Relaxed surfaces of TaRu2 (Pnma)

Miller indices refer to the conventional cell with roughly a = 5.4 Å, b = 4.2 Å, c = 8.0 Å. A slab's termination, or an adsorbate's site, needn't be the most stable one. Unless it was free, the lattice is the bulk crystal's, which may come from another functional.

A (013) slab (32 Ru and 16 Ta atoms), relaxed in RPBE:
48
Lattice="5.4287 0 0 0 15.1156 0 0 0 22.023" pbc="T T F"
Ru 4.407 2.706 7.521
Ru 3.736 10.264 7.521
Ta 3.635 0.18 7.553
Ta 4.508 7.738 7.553
Ru 2.976 5.057 7.651
Ru 5.167 12.614 7.651
Ru 0.878 0.179 7.753
Ta 1.619 2.819 7.791
Ru 0.348 5.342 7.82
Ru 1.836 7.737 7.753
Ta 1.095 10.377 7.791
Ru 2.367 12.9 7.82
Ru 2.965 1.543 9.657
Ta 4.487 4.056 9.725
Ru 3.663 6.617 9.705
Ru 5.178 9.101 9.657
Ta 3.656 11.614 9.725
Ru 4.48 14.175 9.705
Ru 0.27 1.71 10.003
Ru 1.814 4.227 9.999
Ta 0.994 6.788 10.018
Ru 2.444 9.268 10.003
Ru 0.9 11.785 9.999
Ta 1.72 14.346 10.018
Ta 4.434 0.428 12.005
Ru 3.615 2.989 12.024
Ru 5.158 5.506 12.02
Ta 3.709 7.986 12.005
Ru 4.528 10.547 12.024
Ru 2.985 13.064 12.02
Ru 1.765 0.599 12.318
Ta 0.942 3.16 12.298
Ru 0.949 8.157 12.318
Ta 1.773 10.718 12.298
Ru 2.464 5.673 12.366
Ru 0.25 13.231 12.366
Ru 5.081 1.875 14.203
Ta 3.81 4.398 14.233
Ru 3.062 9.432 14.203
Ta 4.333 11.955 14.233
Ru 4.55 7.037 14.27
Ru 3.593 14.595 14.27
Ru 2.453 2.16 14.372
Ru 0.261 9.718 14.372
Ru 1.022 4.51 14.502
Ta 1.793 7.036 14.47
Ru 1.692 12.068 14.502
Ta 0.921 14.594 14.47

A (013) slab with H added as an adsorbate (1 H, 64 Ru and 32 Ta atoms), relaxed in RPBE with the first 48 atoms held:
97
Lattice="10.8574 0 0 0 15.1156 0 0 0 22.023" pbc="T T F"
Ta 3.635 0.18 6.303
Ta 9.064 0.18 6.303
Ru 4.407 2.706 6.271
Ru 9.835 2.706 6.271
Ta 4.508 7.738 6.303
Ta 9.936 7.738 6.303
Ru 3.736 10.264 6.271
Ru 9.165 10.264 6.271
Ru 2.976 5.057 6.401
Ru 8.404 5.057 6.401
Ru 5.167 12.614 6.401
Ru 10.596 12.614 6.401
Ru 0.878 0.179 6.503
Ru 6.307 0.179 6.503
Ta 1.619 2.819 6.541
Ta 7.048 2.819 6.541
Ru 1.836 7.737 6.503
Ru 7.265 7.737 6.503
Ta 1.095 10.377 6.541
Ta 6.524 10.377 6.541
Ru 0.348 5.342 6.57
Ru 5.776 5.342 6.57
Ru 2.367 12.9 6.57
Ru 7.795 12.9 6.57
Ru 2.965 1.543 8.407
Ru 8.393 1.543 8.407
Ru 5.178 9.101 8.407
Ru 10.607 9.101 8.407
Ta 4.487 4.056 8.475
Ta 9.916 4.056 8.475
Ru 3.663 6.617 8.455
Ru 9.092 6.617 8.455
Ta 3.656 11.614 8.475
Ta 9.085 11.614 8.475
Ru 4.48 14.175 8.455
Ru 9.909 14.175 8.455
Ru 1.814 4.227 8.749
Ru 7.243 4.227 8.749
Ru 0.9 11.785 8.749
Ru 6.329 11.785 8.749
Ru 0.27 1.71 8.753
Ru 5.699 1.71 8.753
Ta 0.994 6.788 8.768
Ta 6.423 6.788 8.768
Ru 2.444 9.268 8.753
Ru 7.873 9.268 8.753
Ta 1.72 14.346 8.768
Ta 7.149 14.346 8.768
Ta 4.43 0.426 10.754
Ta 9.858 0.434 10.757
Ru 3.611 2.985 10.774
Ru 9.039 2.997 10.774
Ru 5.151 5.504 10.77
Ru 10.583 5.516 10.781
Ta 3.708 7.982 10.757
Ta 9.138 7.986 10.76
Ru 4.527 10.544 10.775
Ru 9.955 10.544 10.769
Ru 2.982 13.058 10.769
Ru 8.412 13.065 10.772
Ta 0.939 3.163 11.046
Ta 6.365 3.155 11.039
Ta 1.767 10.711 11.048
Ru 1.761 0.599 11.068
Ru 7.191 0.599 11.069
Ru 2.458 5.673 11.116
Ru 7.883 5.674 11.109
Ru 0.946 8.143 11.078
Ru 6.376 8.159 11.069
Ta 7.2 10.717 11.051
Ru 0.25 13.237 11.11
Ru 5.677 13.228 11.114
Ru 5.074 1.872 12.95
Ru 3.059 9.422 12.946
Ru 8.495 9.446 12.944
Ru 10.503 1.891 12.955
Ta 3.792 4.397 12.981
Ta 9.225 4.387 12.992
Ru 4.552 7.032 13.028
Ta 4.332 11.948 12.982
Ta 9.753 11.964 12.972
Ru 3.583 14.588 13.019
Ru 9.013 14.604 13.025
Ru 2.45 2.151 13.118
Ru 7.868 2.17 13.124
Ru 10.031 7.039 13.05
Ru 0.255 9.738 13.118
Ru 5.693 9.72 13.123
Ru 1.019 4.504 13.247
Ru 6.422 4.509 13.233
Ta 1.79 7.044 13.241
Ta 7.229 7.01 13.223
Ru 1.691 12.075 13.246
Ta 0.909 14.596 13.22
Ta 6.337 14.594 13.22
Ru 7.121 12.077 13.254
H 8.953 6.358 14.27

A (013) slab with H added as an adsorbate (1 H, 64 Ru and 32 Ta atoms), relaxed in RPBE with the first 48 atoms held:
97
Lattice="10.8574 0 0 0 15.1156 0 0 0 22.023" pbc="T T F"
Ta 3.635 0.18 6.303
Ta 9.064 0.18 6.303
Ru 4.407 2.706 6.271
Ru 9.835 2.706 6.271
Ta 4.508 7.738 6.303
Ta 9.936 7.738 6.303
Ru 3.736 10.264 6.271
Ru 9.165 10.264 6.271
Ru 2.976 5.057 6.401
Ru 8.404 5.057 6.401
Ru 5.167 12.614 6.401
Ru 10.596 12.614 6.401
Ru 0.878 0.179 6.503
Ru 6.307 0.179 6.503
Ta 1.619 2.819 6.541
Ta 7.048 2.819 6.541
Ru 1.836 7.737 6.503
Ru 7.265 7.737 6.503
Ta 1.095 10.377 6.541
Ta 6.524 10.377 6.541
Ru 0.348 5.342 6.57
Ru 5.776 5.342 6.57
Ru 2.367 12.9 6.57
Ru 7.795 12.9 6.57
Ru 2.965 1.543 8.407
Ru 8.393 1.543 8.407
Ru 5.178 9.101 8.407
Ru 10.607 9.101 8.407
Ta 4.487 4.056 8.475
Ta 9.916 4.056 8.475
Ru 3.663 6.617 8.455
Ru 9.092 6.617 8.455
Ta 3.656 11.614 8.475
Ta 9.085 11.614 8.475
Ru 4.48 14.175 8.455
Ru 9.909 14.175 8.455
Ru 1.814 4.227 8.749
Ru 7.243 4.227 8.749
Ru 0.9 11.785 8.749
Ru 6.329 11.785 8.749
Ru 0.27 1.71 8.753
Ru 5.699 1.71 8.753
Ta 0.994 6.788 8.768
Ta 6.423 6.788 8.768
Ru 2.444 9.268 8.753
Ru 7.873 9.268 8.753
Ta 1.72 14.346 8.768
Ta 7.149 14.346 8.768
Ta 9.861 0.427 10.75
Ta 4.429 0.431 10.755
Ru 3.614 2.994 10.77
Ru 9.049 2.983 10.784
Ru 5.154 5.506 10.771
Ru 10.588 5.501 10.77
Ta 3.711 7.99 10.756
Ta 9.142 7.988 10.755
Ru 4.53 10.549 10.773
Ru 9.957 10.548 10.775
Ru 2.987 13.061 10.772
Ru 8.415 13.066 10.773
Ta 6.374 3.161 11.046
Ta 1.772 10.718 11.046
Ta 7.201 10.719 11.048
Ru 1.773 0.601 11.063
Ru 7.191 0.6 11.066
Ta 0.947 3.152 11.052
Ru 2.46 5.684 11.112
Ru 7.889 5.68 11.109
Ru 0.95 8.159 11.07
Ru 6.378 8.161 11.064
Ru 0.251 13.237 11.109
Ru 5.681 13.232 11.112
Ru 5.072 1.88 12.939
Ru 10.491 1.905 13.004
Ta 3.797 4.4 12.972
Ta 9.215 4.404 12.984
Ru 4.549 7.041 13.023
Ru 9.987 7.035 13.018
Ru 3.063 9.441 12.951
Ru 8.491 9.434 12.952
Ta 4.339 11.954 12.981
Ta 9.769 11.959 12.979
Ru 3.593 14.585 13.02
Ru 9.008 14.604 13.014
Ru 7.867 2.15 13.112
Ru 0.262 9.722 13.123
Ru 5.693 9.717 13.123
Ru 2.46 2.156 13.16
Ru 0.994 4.52 13.244
Ru 6.437 4.521 13.248
Ta 1.8 7.048 13.224
Ta 7.226 7.042 13.216
Ru 1.699 12.078 13.246
Ru 7.13 12.076 13.248
Ta 0.907 14.598 13.208
Ta 6.335 14.595 13.22
H 1.006 2.699 14.113

A (013) slab with H added as an adsorbate (1 H, 64 Ru and 32 Ta atoms), relaxed in RPBE with the first 48 atoms held:
97
Lattice="10.8574 0 0 0 15.1156 0 0 0 22.023" pbc="T T F"
Ta 3.635 0.18 6.303
Ta 9.064 0.18 6.303
Ru 4.407 2.706 6.271
Ru 9.835 2.706 6.271
Ta 4.508 7.738 6.303
Ta 9.936 7.738 6.303
Ru 3.736 10.264 6.271
Ru 9.165 10.264 6.271
Ru 2.976 5.057 6.401
Ru 8.404 5.057 6.401
Ru 5.167 12.614 6.401
Ru 10.596 12.614 6.401
Ru 0.878 0.179 6.503
Ru 6.307 0.179 6.503
Ta 1.619 2.819 6.541
Ta 7.048 2.819 6.541
Ru 1.836 7.737 6.503
Ru 7.265 7.737 6.503
Ta 1.095 10.377 6.541
Ta 6.524 10.377 6.541
Ru 0.348 5.342 6.57
Ru 5.776 5.342 6.57
Ru 2.367 12.9 6.57
Ru 7.795 12.9 6.57
Ru 2.965 1.543 8.407
Ru 8.393 1.543 8.407
Ru 5.178 9.101 8.407
Ru 10.607 9.101 8.407
Ta 4.487 4.056 8.475
Ta 9.916 4.056 8.475
Ru 3.663 6.617 8.455
Ru 9.092 6.617 8.455
Ta 3.656 11.614 8.475
Ta 9.085 11.614 8.475
Ru 4.48 14.175 8.455
Ru 9.909 14.175 8.455
Ru 1.814 4.227 8.749
Ru 7.243 4.227 8.749
Ru 0.9 11.785 8.749
Ru 6.329 11.785 8.749
Ru 0.27 1.71 8.753
Ru 5.699 1.71 8.753
Ta 0.994 6.788 8.768
Ta 6.423 6.788 8.768
Ru 2.444 9.268 8.753
Ru 7.873 9.268 8.753
Ta 1.72 14.346 8.768
Ta 7.149 14.346 8.768
Ta 4.429 0.436 10.77
Ta 9.861 0.425 10.755
Ru 3.62 2.996 10.766
Ru 9.043 2.989 10.778
Ru 5.159 5.508 10.774
Ru 10.587 5.504 10.77
Ta 3.712 7.988 10.755
Ta 9.141 7.983 10.753
Ru 4.526 10.547 10.772
Ru 9.956 10.545 10.775
Ru 2.986 13.067 10.77
Ru 8.415 13.061 10.77
Ta 0.948 3.156 11.049
Ta 1.77 10.722 11.046
Ta 7.2 10.715 11.041
Ru 1.759 0.59 11.057
Ru 7.203 0.606 11.062
Ta 6.367 3.158 11.054
Ru 2.463 5.677 11.117
Ru 7.893 5.671 11.112
Ru 0.953 8.158 11.068
Ru 6.383 8.155 11.072
Ru 0.251 13.226 11.116
Ru 5.679 13.232 11.113
Ru 10.51 1.861 12.941
Ru 8.491 9.423 12.946
Ru 5.057 1.879 12.972
Ta 3.818 4.394 12.978
Ta 9.238 4.398 12.983
Ru 4.553 7.04 13.023
Ru 9.985 7.036 13.021
Ru 3.058 9.433 12.95
Ta 4.332 11.958 12.978
Ta 9.768 11.954 12.983
Ru 9.049 14.589 13.03
Ru 2.435 2.184 13.112
Ru 7.879 2.175 13.121
Ru 0.258 9.711 13.123
Ru 5.686 9.72 13.121
Ru 3.584 14.621 13.051
Ru 1.015 4.52 13.242
Ta 1.799 7.042 13.224
Ta 7.229 7.034 13.223
Ta 6.4 14.547 13.205
Ta 0.958 14.587 13.22
Ru 6.459 4.518 13.253
Ru 7.135 12.045 13.253
Ru 1.697 12.054 13.257
H 4.801 0.27 14.209

A (210) slab (32 Ru and 16 Ta atoms), relaxed in RPBE:
48
Lattice="8.0535 0 0 0 10.109 0 0 0 22.4717" pbc="T T F"
Ru 6.284 0.13 7.595
Ru 5.796 5.185 7.595
Ru 4.613 2.446 7.73
Ta 7.391 2.457 7.663
Ta 4.689 7.512 7.663
Ru 7.467 7.501 7.73
Ru 0.521 4.856 8.045
Ru 3.506 9.91 8.045
Ru 1.924 2.114 8.135
Ta 3.207 4.679 8.103
Ru 2.103 7.168 8.135
Ta 0.819 9.733 8.103
Ru 6.256 3.596 9.689
Ru 5.824 8.65 9.689
Ta 4.887 1.052 9.853
Ru 7.594 1.066 9.92
Ru 4.486 6.121 9.92
Ta 7.194 6.106 9.853
Ta 0.918 3.312 10.272
Ru 3.59 3.368 10.333
Ru 0.436 8.422 10.333
Ta 3.109 8.366 10.272
Ru 2.176 0.741 10.439
Ru 1.851 5.796 10.439
Ru 5.877 2.174 12.032
Ru 6.203 7.229 12.032
Ru 7.617 4.602 12.139
Ru 4.463 9.656 12.139
Ta 4.945 4.658 12.199
Ta 7.135 9.713 12.199
Ru 0.459 1.849 12.551
Ta 3.167 1.863 12.619
Ta 0.86 6.918 12.619
Ru 3.568 6.903 12.551
Ru 2.23 4.374 12.782
Ru 1.797 9.429 12.782
Ru 6.13 0.802 14.337
Ru 5.95 5.856 14.337
Ru 4.548 3.114 14.427
Ta 7.234 3.291 14.369
Ru 7.532 8.168 14.427
Ta 4.846 8.346 14.369
Ru 3.441 0.469 14.742
Ru 0.586 5.523 14.742
Ta 0.662 0.458 14.809
Ta 3.364 5.512 14.809
Ru 1.769 2.785 14.877
Ru 2.257 7.839 14.877

A (210) slab with H added as an adsorbate (1 H, 32 Ru and 16 Ta atoms), relaxed in RPBE with the first 24 atoms held:
49
Lattice="8.0535 0 0 0 10.109 0 0 0 22.4717" pbc="T T F"
Ru 6.284 0.13 6.345
Ru 5.796 5.185 6.345
Ta 7.391 2.457 6.413
Ta 4.689 7.512 6.413
Ru 4.613 2.446 6.48
Ru 7.467 7.501 6.48
Ru 0.521 4.856 6.795
Ru 3.506 9.91 6.795
Ru 1.924 2.114 6.885
Ta 3.207 4.679 6.853
Ru 2.103 7.168 6.885
Ta 0.819 9.733 6.853
Ru 6.256 3.596 8.439
Ru 5.824 8.65 8.439
Ta 4.887 1.052 8.603
Ta 7.194 6.106 8.603
Ru 7.594 1.066 8.67
Ru 4.486 6.121 8.67
Ta 0.918 3.312 9.022
Ta 3.109 8.366 9.022
Ru 3.59 3.368 9.083
Ru 0.436 8.422 9.083
Ru 2.176 0.741 9.189
Ru 1.851 5.796 9.189
Ru 5.876 2.175 10.784
Ru 6.198 7.226 10.786
Ru 7.617 4.6 10.889
Ta 4.94 4.657 10.946
Ru 4.459 9.654 10.889
Ta 7.122 9.711 10.938
Ru 0.453 1.841 11.294
Ru 3.562 6.904 11.314
Ta 3.163 1.861 11.367
Ta 0.859 6.918 11.381
Ru 2.223 4.37 11.546
Ru 1.786 9.437 11.524
Ru 6.107 0.785 13.08
Ta 7.229 3.276 13.111
Ru 5.949 5.849 13.079
Ta 4.825 8.341 13.128
Ru 4.542 3.112 13.177
Ru 7.503 8.163 13.178
Ru 3.414 0.46 13.474
Ru 0.578 5.518 13.504
Ta 0.632 0.442 13.561
Ru 1.759 2.745 13.621
Ta 3.378 5.503 13.556
Ru 2.215 7.867 13.63
H 1.829 6.354 14.707

A (210) slab with H added as an adsorbate (1 H, 32 Ru and 16 Ta atoms), relaxed in RPBE with the first 24 atoms held:
49
Lattice="8.0535 0 0 0 10.109 0 0 0 22.4717" pbc="T T F"
Ru 6.284 0.13 6.345
Ru 5.796 5.185 6.345
Ta 7.391 2.457 6.413
Ta 4.689 7.512 6.413
Ru 4.613 2.446 6.48
Ru 7.467 7.501 6.48
Ru 0.521 4.856 6.795
Ru 3.506 9.91 6.795
Ru 1.924 2.114 6.885
Ta 3.207 4.679 6.853
Ru 2.103 7.168 6.885
Ta 0.819 9.733 6.853
Ru 6.256 3.596 8.439
Ru 5.824 8.65 8.439
Ta 4.887 1.052 8.603
Ta 7.194 6.106 8.603
Ru 7.594 1.066 8.67
Ru 4.486 6.121 8.67
Ta 0.918 3.312 9.022
Ta 3.109 8.366 9.022
Ru 3.59 3.368 9.083
Ru 0.436 8.422 9.083
Ru 2.176 0.741 9.189
Ru 1.851 5.796 9.189
Ru 5.881 2.174 10.781
Ru 6.2 7.237 10.796
Ru 7.62 4.599 10.888
Ta 4.947 4.66 10.948
Ru 4.465 9.656 10.882
Ta 7.131 9.718 10.933
Ru 0.46 1.843 11.297
Ru 3.566 6.904 11.304
Ta 3.166 1.864 11.369
Ta 0.86 6.917 11.374
Ru 2.233 4.367 11.532
Ru 1.805 9.43 11.533
Ru 6.121 0.787 13.076
Ta 7.242 3.284 13.117
Ru 5.931 5.844 13.09
Ta 4.843 8.347 13.117
Ru 4.554 3.107 13.174
Ru 7.512 8.146 13.226
Ru 3.443 0.469 13.481
Ru 0.582 5.542 13.52
Ta 0.662 0.435 13.552
Ru 1.757 2.782 13.625
Ta 3.356 5.506 13.555
Ru 2.226 7.83 13.637
H 0.572 7.189 14.481

A (210) slab with H added as an adsorbate (1 H, 32 Ru and 16 Ta atoms), relaxed in RPBE with the first 24 atoms held:
49
Lattice="8.0535 0 0 0 10.109 0 0 0 22.4717" pbc="T T F"
Ru 6.284 0.13 6.345
Ru 5.796 5.185 6.345
Ta 7.391 2.457 6.413
Ta 4.689 7.512 6.413
Ru 4.613 2.446 6.48
Ru 7.467 7.501 6.48
Ru 0.521 4.856 6.795
Ru 3.506 9.91 6.795
Ru 1.924 2.114 6.885
Ta 3.207 4.679 6.853
Ru 2.103 7.168 6.885
Ta 0.819 9.733 6.853
Ru 6.256 3.596 8.439
Ru 5.824 8.65 8.439
Ta 4.887 1.052 8.603
Ta 7.194 6.106 8.603
Ru 7.594 1.066 8.67
Ru 4.486 6.121 8.67
Ta 0.918 3.312 9.022
Ta 3.109 8.366 9.022
Ru 3.59 3.368 9.083
Ru 0.436 8.422 9.083
Ru 2.176 0.741 9.189
Ru 1.851 5.796 9.189
Ru 5.881 2.176 10.788
Ru 6.201 7.229 10.781
Ru 7.617 4.6 10.886
Ta 4.946 4.663 10.932
Ru 4.46 9.653 10.884
Ta 7.138 9.71 10.951
Ru 0.463 1.844 11.301
Ru 3.569 6.902 11.296
Ta 3.172 1.859 11.386
Ta 0.863 6.914 11.365
Ru 2.23 4.377 11.529
Ru 1.789 9.415 11.515
Ru 6.201 0.822 13.123
Ta 7.276 3.303 13.127
Ru 5.957 5.847 13.078
Ta 4.865 8.344 13.106
Ru 4.558 3.116 13.22
Ru 7.547 8.166 13.168
Ru 3.477 0.442 13.51
Ru 0.589 5.539 13.492
Ta 0.699 0.467 13.57
Ru 1.787 2.789 13.631
Ta 3.375 5.498 13.557
Ru 2.273 7.85 13.614
H 4.725 1.543 14.283
